Relaxed structures: Mo(110) on YTaO4(010) (M′-fergusonite structure)

The metal film is strained to fit the substrate, and the learned potential PET-MAD placed it. DFT then relaxed the substrate's upper half and the film's two nearest planes, with the rest of the film rigid.

The substrate's slab alone (32 O, 8 Ta and 8 Y atoms), relaxed in r2SCAN+rVV10:
48
Lattice="-5.2912 0 0 1.1431 -10.1411 0 0 0 29.8246" pbc="T T F"
O -1.434 -8.698 5.5
O 0.503 -6.514 5.5
O -2.006 -3.627 5.5
O -0.068 -1.444 5.5
Y -3.397 -5.071 6.436
Y -3.968 0 6.436
Ta -0.465 -7.606 6.614
Ta -1.037 -2.535 6.614
O 0.927 -8.823 7.355
O -1.857 -6.388 7.354
O 0.355 -3.753 7.355
O -2.429 -1.318 7.354
O -1.702 -8.773 8.156
O -4.52 -6.439 8.155
O -2.273 -3.702 8.156
O -5.092 -1.368 8.155
Ta -3.111 -7.606 8.85
Ta -3.683 -2.535 8.85
Y -0.751 -5.071 9.198
Y -1.323 0 9.198
O -3.773 -8.864 10.042
O -2.449 -6.348 10.042
O -4.345 -3.793 10.042
O -3.02 -1.277 10.042
O -1.147 -8.867 10.966
O 0.215 -6.344 10.966
O -1.718 -3.797 10.966
O -0.357 -1.274 10.966
Y -3.397 -5.071 11.794
Y -3.969 0 11.794
Ta -0.466 -7.606 12.148
Ta -1.037 -2.535 12.148
O 0.946 -8.773 12.835
O -1.878 -6.439 12.835
O 0.375 -3.703 12.835
O -2.449 -1.368 12.835
O -1.717 -8.821 13.648
O -4.506 -6.391 13.648
O -2.288 -3.75 13.648
O -5.078 -1.321 13.648
Ta -3.111 -7.606 14.384
Ta -3.683 -2.536 14.384
Y -0.752 -5.071 14.562
Y -1.323 0 14.562
O -4.08 -8.7 15.496
O -2.143 -6.513 15.496
O -4.652 -3.629 15.496
O -2.715 -1.442 15.496

The strained film alone (32 Mo atoms), relaxed in r2SCAN+rVV10:
32
Lattice="-5.2912 0 0 1.1431 -10.1411 0 0 0 29.8246" pbc="T T F"
Mo -3.647 -8.083 17.654
Mo -1.001 -8.083 17.654
Mo -4.594 -5.548 17.654
Mo -1.948 -5.548 17.654
Mo -2.895 -3.013 17.654
Mo -0.25 -3.013 17.654
Mo -3.842 -0.477 17.654
Mo -1.197 -0.477 17.654
Mo -1.855 -9.359 19.833
Mo 0.791 -9.359 19.833
Mo -2.802 -6.824 19.833
Mo -0.157 -6.824 19.833
Mo -3.749 -4.288 19.833
Mo -1.104 -4.288 19.833
Mo -4.697 -1.753 19.833
Mo -2.051 -1.753 19.833
Mo -3.65 -8.089 22.087
Mo -1.005 -8.089 22.087
Mo -4.598 -5.554 22.087
Mo -1.952 -5.554 22.087
Mo -2.899 -3.019 22.087
Mo -0.254 -3.019 22.087
Mo -3.846 -0.484 22.087
Mo -1.201 -0.484 22.087
Mo -1.854 -9.357 24.31
Mo 0.792 -9.357 24.31
Mo -2.801 -6.822 24.31
Mo -0.156 -6.822 24.31
Mo -3.748 -4.287 24.31
Mo -1.103 -4.287 24.31
Mo -4.695 -1.751 24.31
Mo -2.05 -1.751 24.31
